Relaxed structures: Cmcm VB(010) on P63/mmc AuSn(10-11)

10 cells of VB(010) on 3 of AuSn(10-11), with [301] along [1-10-1]; the film is strained by +0.2% and −2.5% in the plane and +0.5% along its normal. The learned potential PET-MAD placed the film on the substrate, for up to three pairs of terminations. DFT then relaxed up to 6 Å on each side of the interface, with the rest of the substrate held and the rest of the film rigid, and the same atoms of each slab alone.

The interface (24 Au, 60 B, 24 Sn and 60 V atoms), relaxed in r2SCAN+rVV10:
168
Lattice="-6.5014 -6.7296 0 6.5014 -6.7296 0 0 0 35.84" pbc="T T F"
Au -4.337 -8.034 6.568
Au -0.002 -8.034 6.568
Au 4.332 -8.034 6.568
Sn -4.335 -5.537 7.361
Sn 0 -5.537 7.361
Sn 4.334 -5.537 7.361
Au 0 -10.588 7.676
Au -2.167 -3.858 7.676
Au 2.168 -3.858 7.676
Sn -2.168 -8.804 8.011
Sn 2.166 -8.804 8.011
Sn -0.001 -2.074 8.011
Au -0.004 -12.919 9.264
Au -2.171 -6.189 9.264
Au 2.163 -6.189 9.264
Sn 0.001 -10.412 10.592
Sn -2.166 -3.682 10.592
Sn 2.168 -3.682 10.592
Au -2.167 -8.571 10.809
Au 2.167 -8.571 10.809
Au 0 -1.841 10.809
Sn -4.335 -6.712 11.042
Sn -0.001 -6.712 11.042
Sn 4.333 -6.712 11.042
Au -2.167 -10.917 12.365
Au 2.167 -10.917 12.365
Au 0 -4.187 12.365
Sn 2.262 -8.038 13.445
Sn -2.133 -8.28 13.591
Sn 0.128 -1.524 13.592
Au -4.186 -6.585 14.146
Sn 0.031 -11.678 14.232
Au 0.229 -6.236 14.188
Sn -2.149 -4.641 14.168
Sn 2.054 -3.897 14.366
Au 3.891 -5.984 14.484
Au 0.173 -9.026 14.775
Au 4.325 -8.757 14.959
Sn -3.646 -7.047 16.895
Sn 0.5 -5.7 16.929
Sn 1.833 -9.846 16.966
Sn 4.256 -4.639 17.015
Au -2.124 -4.494 17.031
Au 0.393 -12.401 17.063
Sn -0.941 -8.502 17.141
Au 3.004 -7.209 17.113
Au 1.828 -3.08 17.065
Sn -0.712 -1.74 17.129
V -0.206 -10.501 19.012
V -2.823 -9.16 19.005
V 3.709 -9.173 18.996
V -5.389 -7.8 19
V 1.092 -7.81 18.991
V -1.508 -6.46 18.972
V 5.014 -6.473 19.019
V -4.101 -5.11 18.982
V 2.385 -5.143 19.007
V -0.195 -3.795 18.998
B 0.449 -12.519 19.747
B -2.154 -11.175 19.727
B 1.747 -9.83 19.729
B -0.858 -8.485 19.745
B -3.447 -7.135 19.718
B 3.051 -7.147 19.744
B 0.44 -5.81 19.73
B -2.151 -4.451 19.738
B 1.747 -3.109 19.738
B -0.846 -1.762 19.736
B -0.855 -11.851 20.68
B 0.449 -9.158 20.677
B -2.157 -7.809 20.67
B 4.353 -7.82 20.677
B -4.747 -6.462 20.671
B 1.746 -6.476 20.681
B -0.853 -5.128 20.673
B -3.453 -3.776 20.671
B 3.046 -3.78 20.677
B 0.451 -2.433 20.672
V 1.1 -11.174 21.384
V -1.506 -9.832 21.379
V -4.103 -8.486 21.382
V 2.402 -8.492 21.382
V -0.205 -7.141 21.379
V -2.804 -5.794 21.38
V 3.699 -5.795 21.38
V 1.096 -4.455 21.378
V -1.497 -3.106 21.376
V -0.2 -0.418 21.384
V -0.852 -11.852 23.028
V 0.448 -9.161 23.027
V -2.153 -7.812 23.027
V 4.35 -7.815 23.027
V -4.752 -6.468 23.027
V 1.748 -6.47 23.027
V -0.853 -5.123 23.027
V -3.453 -3.776 23.026
V 3.048 -3.777 23.028
V 0.449 -2.431 23.027
B 1.098 -11.179 23.71
B -1.502 -9.834 23.71
B -4.103 -8.488 23.71
B 2.399 -8.488 23.71
B -0.202 -7.142 23.71
B -2.803 -5.796 23.71
B 3.699 -5.796 23.71
B 1.098 -4.45 23.71
B -1.502 -3.104 23.71
B -0.202 -0.412 23.71
B -0.202 -10.506 24.713
B -2.803 -9.16 24.713
B 3.699 -9.16 24.713
B -5.403 -7.814 24.713
B 1.098 -7.814 24.713
B -1.502 -6.469 24.713
B 4.999 -6.468 24.713
B -4.103 -5.123 24.713
B 2.399 -5.123 24.713
B -0.202 -3.777 24.713
V 0.449 -12.524 25.392
V -2.152 -11.178 25.392
V 1.749 -9.832 25.392
V -0.852 -8.487 25.392
V -3.452 -7.141 25.392
V 3.049 -7.141 25.392
V 0.449 -5.795 25.392
V -2.152 -4.449 25.392
V 1.749 -3.103 25.392
V -0.852 -1.757 25.392
V -0.2 -10.506 27.021
V -2.8 -9.16 27.021
V 3.701 -9.16 27.021
V -5.401 -7.814 27.021
V 1.101 -7.814 27.021
V -1.5 -6.468 27.021
V 5.001 -6.468 27.021
V -4.101 -5.122 27.021
V 2.401 -5.122 27.021
V -0.2 -3.777 27.021
B 0.449 -12.525 27.722
B -2.151 -11.179 27.722
B 1.75 -9.833 27.722
B -0.851 -8.487 27.722
B -3.452 -7.141 27.722
B 3.05 -7.141 27.722
B 0.449 -5.795 27.722
B -2.151 -4.449 27.722
B 1.75 -3.103 27.722
B -0.851 -1.757 27.722
B -0.851 -11.854 28.72
B 0.449 -9.162 28.72
B -2.151 -7.816 28.72
B 4.35 -7.816 28.72
B -4.752 -6.47 28.72
B 1.75 -6.47 28.72
B -0.851 -5.124 28.72
B -3.451 -3.778 28.72
B 3.05 -3.778 28.72
B 0.449 -2.432 28.72
V 1.099 -11.179 29.311
V -1.502 -9.833 29.311
V -4.102 -8.487 29.311
V 2.399 -8.487 29.311
V -0.201 -7.141 29.311
V -2.802 -5.795 29.311
V 3.7 -5.795 29.311
V 1.099 -4.449 29.311
V -1.502 -3.103 29.311
V -0.201 -0.411 29.311

The strained slab of Cmcm VB(010) alone (60 B and 60 V atoms), relaxed in r2SCAN+rVV10:
120
Lattice="-6.5014 -6.7296 0 6.5014 -6.7296 0 0 0 24" pbc="T T F"
V -0.205 -10.5 6.835
V -2.804 -9.155 6.835
V 3.691 -9.151 6.835
V -5.407 -7.808 6.834
V 1.101 -7.811 6.834
V -1.508 -6.461 6.836
V 4.999 -6.464 6.836
V -4.103 -5.118 6.834
V 2.392 -5.115 6.834
V -0.199 -3.774 6.835
B 0.446 -12.519 7.482
B -2.155 -11.174 7.481
B 1.746 -9.828 7.482
B -0.854 -8.481 7.481
B -3.455 -7.136 7.482
B 3.047 -7.135 7.482
B 0.445 -5.791 7.482
B -2.154 -4.443 7.481
B 1.746 -3.097 7.482
B -0.855 -1.753 7.481
B -0.855 -11.846 8.465
B 0.446 -9.154 8.465
B -2.155 -7.809 8.465
B 4.347 -7.809 8.466
B -4.755 -6.463 8.466
B 1.746 -6.463 8.465
B -0.855 -5.117 8.466
B -3.455 -3.771 8.465
B 3.046 -3.771 8.465
B 0.446 -2.425 8.465
V 1.096 -11.174 9.166
V -1.505 -9.828 9.167
V -4.105 -8.482 9.166
V 2.396 -8.482 9.168
V -0.205 -7.136 9.165
V -2.805 -5.79 9.167
V 3.697 -5.79 9.166
V 1.096 -4.444 9.168
V -1.505 -3.098 9.165
V -0.205 -0.406 9.167
V -0.854 -11.846 10.818
V 0.446 -9.155 10.818
V -2.155 -7.809 10.818
V 4.347 -7.809 10.818
V -4.755 -6.463 10.818
V 1.746 -6.463 10.818
V -0.854 -5.117 10.818
V -3.455 -3.771 10.818
V 3.046 -3.771 10.818
V 0.446 -2.425 10.818
B 1.096 -11.174 11.5
B -1.505 -9.828 11.5
B -4.105 -8.482 11.5
B 2.396 -8.482 11.5
B -0.204 -7.136 11.5
B -2.805 -5.79 11.5
B 3.697 -5.79 11.5
B 1.096 -4.444 11.5
B -1.505 -3.098 11.5
B -0.204 -0.406 11.5
B -0.205 -10.5 12.503
B -2.805 -9.155 12.503
B 3.696 -9.155 12.503
B -5.406 -7.809 12.503
B 1.096 -7.809 12.503
B -1.505 -6.463 12.503
B 4.997 -6.463 12.503
B -4.105 -5.117 12.503
B 2.396 -5.117 12.503
B -0.205 -3.771 12.503
V 0.446 -12.519 13.181
V -2.155 -11.173 13.181
V 1.746 -9.827 13.181
V -0.854 -8.481 13.181
V -3.455 -7.135 13.181
V 3.047 -7.135 13.181
V 0.446 -5.789 13.181
V -2.155 -4.443 13.181
V 1.746 -3.097 13.181
V -0.854 -1.751 13.181
V -0.202 -10.5 14.811
V -2.803 -9.154 14.811
V 3.699 -9.154 14.811
V -5.403 -7.809 14.811
V 1.098 -7.809 14.811
V -1.503 -6.463 14.811
V 4.999 -6.463 14.811
V -4.103 -5.117 14.811
V 2.398 -5.117 14.811
V -0.202 -3.771 14.811
B 0.447 -12.519 15.512
B -2.154 -11.173 15.512
B 1.747 -9.827 15.512
B -0.853 -8.481 15.512
B -3.454 -7.135 15.512
B 3.048 -7.135 15.512
B 0.447 -5.789 15.512
B -2.154 -4.444 15.512
B 1.747 -3.098 15.512
B -0.853 -1.752 15.512
B -0.853 -11.848 16.51
B 0.447 -9.156 16.51
B -2.154 -7.81 16.51
B 4.348 -7.81 16.51
B -4.754 -6.464 16.51
B 1.747 -6.464 16.51
B -0.853 -5.119 16.51
B -3.454 -3.773 16.51
B 3.048 -3.773 16.51
B 0.447 -2.427 16.51
V 1.097 -11.173 17.101
V -1.504 -9.827 17.101
V -4.104 -8.481 17.101
V 2.397 -8.481 17.101
V -0.204 -7.135 17.101
V -2.804 -5.789 17.101
V 3.697 -5.789 17.101
V 1.097 -4.443 17.101
V -1.504 -3.097 17.101
V -0.204 -0.406 17.101

The interface (24 Au, 60 B, 24 Sn and 60 V atoms), relaxed in r2SCAN+rVV10:
168
Lattice="-6.5014 -6.7296 0 6.5014 -6.7296 0 0 0 35.84" pbc="T T F"
Sn -4.331 -5.435 6.604
Sn 0.004 -5.435 6.604
Sn 4.338 -5.435 6.604
Au 0.009 -10.283 6.911
Au -2.158 -3.554 6.911
Au 2.176 -3.554 6.911
Sn -2.158 -8.651 6.982
Sn 2.177 -8.651 6.982
Sn 0.009 -1.921 6.982
Au 0.001 -12.888 8.329
Au -2.167 -6.159 8.329
Au 2.168 -6.159 8.329
Sn 0.002 -10.399 9.71
Sn -2.165 -3.669 9.71
Sn 2.17 -3.669 9.71
Au -2.166 -8.562 9.893
Au 2.168 -8.562 9.893
Au 0.001 -1.832 9.893
Sn -4.332 -6.694 10.103
Sn 0.002 -6.694 10.103
Sn 4.337 -6.694 10.103
Au -2.167 -10.917 11.477
Au 2.167 -10.917 11.477
Au 0 -4.187 11.477
Sn 2.316 -8.274 12.654
Au -0.163 -12.277 12.754
Sn -2.055 -8.479 12.838
Au 0.124 -6.656 12.907
Au -4.076 -6.625 12.932
Sn 0.099 -1.693 12.898
Sn -2.046 -4.771 13.329
Sn 2.246 -4.55 13.266
Au 4.327 -8.952 14.352
Sn 1.172 -10.601 14.453
Au -4.244 -8.844 14.645
Sn 4.419 -6.163 14.591
Au -0.592 -8.569 15.139
Sn 0.47 -5.836 15.484
Sn -2.699 -9.325 16.93
Sn -4.031 -5.254 16.948
Sn 0.99 -1.269 16.926
Sn 3.799 -9.154 16.997
Au -0.118 -10.684 17.079
Au 2.547 -5.208 17.15
Au 1.235 -7.932 17.179
Au -1.535 -6.603 17.177
Au 5.093 -6.539 17.163
Au -0.21 -3.857 17.171
V 0.52 -12.631 18.99
V -2.088 -11.27 19.008
V 1.813 -9.967 18.99
V -0.793 -8.622 18.988
V -3.423 -7.279 18.987
V 3.094 -7.252 19.018
V 0.53 -5.897 18.986
V -2.106 -4.563 19.002
V 1.799 -3.207 18.989
V -0.792 -1.874 19.02
B -0.134 -10.618 19.744
B -2.745 -9.267 19.727
B 3.752 -9.281 19.724
B 1.153 -7.935 19.734
B -1.445 -6.587 19.72
B 5.06 -6.569 19.728
B -4.04 -5.245 19.717
B 2.458 -5.232 19.745
B -0.146 -3.893 19.747
B 1.146 -1.2 19.73
B 1.163 -11.295 20.676
B -1.442 -9.944 20.675
B -4.05 -8.605 20.671
B 2.454 -8.609 20.672
B -0.144 -7.257 20.661
B -2.745 -5.919 20.663
B 3.76 -5.903 20.677
B 1.157 -4.56 20.678
B -1.449 -3.22 20.678
B -0.145 -0.519 20.674
V -0.792 -11.964 21.382
V 0.507 -9.271 21.381
V -2.092 -7.932 21.372
V 4.403 -7.927 21.369
V -4.695 -6.583 21.37
V 1.805 -6.582 21.379
V -0.793 -5.244 21.375
V -3.394 -3.898 21.375
V 3.107 -3.889 21.377
V 0.501 -2.542 21.384
V 1.158 -11.294 23.025
V -1.443 -9.947 23.022
V -4.044 -8.602 23.024
V 2.457 -8.602 23.023
V -0.144 -7.256 23.022
V -2.745 -5.91 23.022
V 3.758 -5.91 23.025
V 1.156 -4.564 23.025
V -1.445 -3.219 23.023
V -0.144 -0.526 23.024
B -0.794 -11.967 23.707
B 0.506 -9.275 23.707
B -2.094 -7.929 23.707
B 4.407 -7.929 23.707
B -4.695 -6.583 23.707
B 1.807 -6.583 23.707
B -0.794 -5.237 23.707
B -3.395 -3.891 23.707
B 3.107 -3.891 23.707
B 0.506 -2.545 23.707
B 0.506 -12.639 24.709
B 1.806 -9.948 24.709
B -0.794 -8.602 24.709
B -3.395 -7.256 24.709
B 3.107 -7.256 24.709
B 0.506 -5.91 24.709
B -2.094 -4.564 24.709
B 4.407 -4.564 24.709
B 1.807 -3.218 24.709
B -0.794 -1.872 24.709
V -0.144 -10.62 25.388
V -2.744 -9.274 25.388
V 3.757 -9.274 25.388
V 1.157 -7.928 25.388
V -1.444 -6.582 25.388
V 5.058 -6.582 25.388
V -4.044 -5.236 25.388
V 2.457 -5.236 25.388
V -0.144 -3.89 25.388
V 1.157 -1.198 25.388
V 0.508 -12.639 27.017
V 1.809 -9.948 27.017
V -0.792 -8.602 27.017
V -3.392 -7.256 27.017
V 3.109 -7.256 27.017
V 0.509 -5.91 27.017
V -2.092 -4.564 27.017
V 4.409 -4.564 27.017
V 1.809 -3.218 27.017
V -0.792 -1.872 27.017
B -0.143 -10.62 27.718
B -2.743 -9.274 27.718
B 3.758 -9.274 27.718
B 1.158 -7.928 27.718
B -1.443 -6.582 27.718
B 5.059 -6.582 27.718
B -4.044 -5.237 27.718
B 2.458 -5.237 27.718
B -0.143 -3.891 27.718
B 1.158 -1.199 27.718
B 1.158 -11.295 28.716
B -1.443 -9.949 28.716
B -4.043 -8.603 28.716
B 2.458 -8.603 28.716
B -0.142 -7.257 28.716
B -2.743 -5.912 28.716
B 3.758 -5.912 28.716
B 1.158 -4.566 28.716
B -1.443 -3.22 28.716
B -0.143 -0.528 28.716
V -0.793 -11.966 29.308
V 0.507 -9.274 29.308
V -2.093 -7.928 29.308
V 4.408 -7.928 29.308
V -4.694 -6.582 29.308
V 1.807 -6.582 29.308
V -0.793 -5.236 29.308
V -3.394 -3.89 29.308
V 3.108 -3.89 29.308
V 0.507 -2.545 29.308
